Relaxed structures: SrPdCu4

Biaxial strain was applied to SrPdCu4 in the (0001) plane. Positive strain is tensile. The atoms and the rest of the lattice relaxed, so that the only stress is the imposed one.

SrPdCu4 (P-6m2), relaxed in PBEsol (Quantum ESPRESSO):
{"group": "P-6m2", "cell": {"a": 5.167, "c": 4.093}, "sites": [["Cu", "1e", "2/3", "1/3", 0], ["Cu", "3k", 0.5044, 0.0088, 0.5], ["Pd", "1c", "1/3", "2/3", 0], ["Sr", "1a", 0, 0, 0]]}

SrPdCu4 (P-6m2), relaxed in N12 (VASP):
{"group": "P-6m2", "cell": {"a": 5.219, "c": 4.127}, "sites": [["Cu", "1e", "2/3", "1/3", 0], ["Cu", "3k", 0.5043, 0.0086, 0.5], ["Pd", "1c", "1/3", "2/3", 0], ["Sr", "1a", 0, 0, 0]]}

SrPdCu4 (P-6m2), -1.5% biaxial strain in the (0001) plane, relaxed in r2SCAN (VASP):
{"group": "P-6m2", "cell": {"a": 5.156, "c": 4.161}, "sites": [["Cu", "1e", "2/3", "1/3", 0], ["Cu", "3k", 0.5041, 0.0082, 0.5], ["Pd", "1c", "1/3", "2/3", 0], ["Sr", "1a", 0, 0, 0]]}

SrPdCu4 (P-6m2), -1.5% biaxial strain in the (0001) plane, relaxed in PBEsol (Quantum ESPRESSO):
{"group": "P-6m2", "cell": {"a": 5.089, "c": 4.139}, "sites": [["Cu", "1e", "2/3", "1/3", 0], ["Cu", "3k", 0.5038, 0.0076, 0.5], ["Pd", "1c", "1/3", "2/3", 0], ["Sr", "1a", 0, 0, 0]]}

SrPdCu4 (P-6m2), -1.5% biaxial strain in the (0001) plane, relaxed in N12 (VASP):
{"group": "P-6m2", "cell": {"a": 5.14, "c": 4.173}, "sites": [["Cu", "1e", "2/3", "1/3", 0], ["Cu", "3k", 0.5037, 0.0074, 0.5], ["Pd", "1c", "1/3", "2/3", 0], ["Sr", "1a", 0, 0, 0]]}

SrPdCu4 (P-6m2), -0.75% biaxial strain in the (0001) plane, relaxed in r2SCAN (VASP):
{"group": "P-6m2", "cell": {"a": 5.195, "c": 4.137}, "sites": [["Cu", "1e", "2/3", "1/3", 0], ["Cu", "3k", 0.5044, 0.0088, 0.5], ["Pd", "1c", "1/3", "2/3", 0], ["Sr", "1a", 0, 0, 0]]}

SrPdCu4 (P-6m2), -0.75% biaxial strain in the (0001) plane, relaxed in PBEsol (Quantum ESPRESSO):
{"group": "P-6m2", "cell": {"a": 5.128, "c": 4.116}, "sites": [["Cu", "1e", "2/3", "1/3", 0], ["Cu", "3k", 0.5041, 0.0082, 0.5], ["Pd", "1c", "1/3", "2/3", 0], ["Sr", "1a", 0, 0, 0]]}

SrPdCu4 (P-6m2), -0.75% biaxial strain in the (0001) plane, relaxed in N12 (VASP):
{"group": "P-6m2", "cell": {"a": 5.18, "c": 4.15}, "sites": [["Cu", "1e", "2/3", "1/3", 0], ["Cu", "3k", 0.504, 0.008, 0.5], ["Pd", "1c", "1/3", "2/3", 0], ["Sr", "1a", 0, 0, 0]]}

SrPdCu4 (P-6m2), +0.75% biaxial strain in the (0001) plane, relaxed in r2SCAN (VASP):
{"group": "P-6m2", "cell": {"a": 5.274, "c": 4.087}, "sites": [["Cu", "1e", "2/3", "1/3", 0], ["Cu", "3k", 0.5051, 0.0102, 0.5], ["Pd", "1c", "1/3", "2/3", 0], ["Sr", "1a", 0, 0, 0]]}

SrPdCu4 (P-6m2), +0.75% biaxial strain in the (0001) plane, relaxed in PBEsol (Quantum ESPRESSO):
{"group": "P-6m2", "cell": {"a": 5.205, "c": 4.069}, "sites": [["Cu", "1e", "2/3", "1/3", 0], ["Cu", "3k", 0.5047, 0.0094, 0.5], ["Pd", "1c", "1/3", "2/3", 0], ["Sr", "1a", 0, 0, 0]]}

SrPdCu4 (P-6m2), +0.75% biaxial strain in the (0001) plane, relaxed in N12 (VASP):
{"group": "P-6m2", "cell": {"a": 5.258, "c": 4.104}, "sites": [["Cu", "1e", "2/3", "1/3", 0], ["Cu", "3k", 0.5046, 0.0093, 0.5], ["Pd", "1c", "1/3", "2/3", 0], ["Sr", "1a", 0, 0, 0]]}

SrPdCu4 (P-6m2), +1.5% biaxial strain in the (0001) plane, relaxed in r2SCAN (VASP):
{"group": "P-6m2", "cell": {"a": 5.313, "c": 4.061}, "sites": [["Cu", "1e", "2/3", "1/3", 0], ["Cu", "3k", 0.5055, 0.011, 0.5], ["Pd", "1c", "1/3", "2/3", 0], ["Sr", "1a", 0, 0, 0]]}

SrPdCu4 (P-6m2), +1.5% biaxial strain in the (0001) plane, relaxed in PBEsol (Quantum ESPRESSO):
{"group": "P-6m2", "cell": {"a": 5.244, "c": 4.045}, "sites": [["Cu", "1e", "2/3", "1/3", 0], ["Cu", "3k", 0.5051, 0.0101, 0.5], ["Pd", "1c", "1/3", "2/3", 0], ["Sr", "1a", 0, 0, 0]]}

SrPdCu4 (P-6m2), +1.5% biaxial strain in the (0001) plane, relaxed in N12 (VASP):
{"group": "P-6m2", "cell": {"a": 5.297, "c": 4.081}, "sites": [["Cu", "1e", "2/3", "1/3", 0], ["Cu", "3k", 0.505, 0.0099, 0.5], ["Pd", "1c", "1/3", "2/3", 0], ["Sr", "1a", 0, 0, 0]]}

SrPdCu4 (P-6m2), +1.5% biaxial strain in the (0001) plane, other dimensions held, relaxed in r2SCAN (VASP):
{"group": "P-6m2", "cell": {"a": 5.313, "c": 4.112}, "sites": [["Cu", "1e", "2/3", "1/3", 0], ["Cu", "3k", 0.5052, 0.0103, 0.5], ["Pd", "1c", "1/3", "2/3", 0], ["Sr", "1a", 0, 0, 0]]}

SrPdCu4 (P-6m2), +1.5% biaxial strain in the (0001) plane, other dimensions held, relaxed in PBEsol (Quantum ESPRESSO):
{"group": "P-6m2", "cell": {"a": 5.244, "c": 4.093}, "sites": [["Cu", "1e", "2/3", "1/3", 0], ["Cu", "3k", 0.5048, 0.0095, 0.5], ["Pd", "1c", "1/3", "2/3", 0], ["Sr", "1a", 0, 0, 0]]}

SrPdCu4 (P-6m2), +1.5% biaxial strain in the (0001) plane, other dimensions held, relaxed in N12 (VASP):
{"group": "P-6m2", "cell": {"a": 5.297, "c": 4.127}, "sites": [["Cu", "1e", "2/3", "1/3", 0], ["Cu", "3k", 0.5046, 0.0093, 0.5], ["Pd", "1c", "1/3", "2/3", 0], ["Sr", "1a", 0, 0, 0]]}
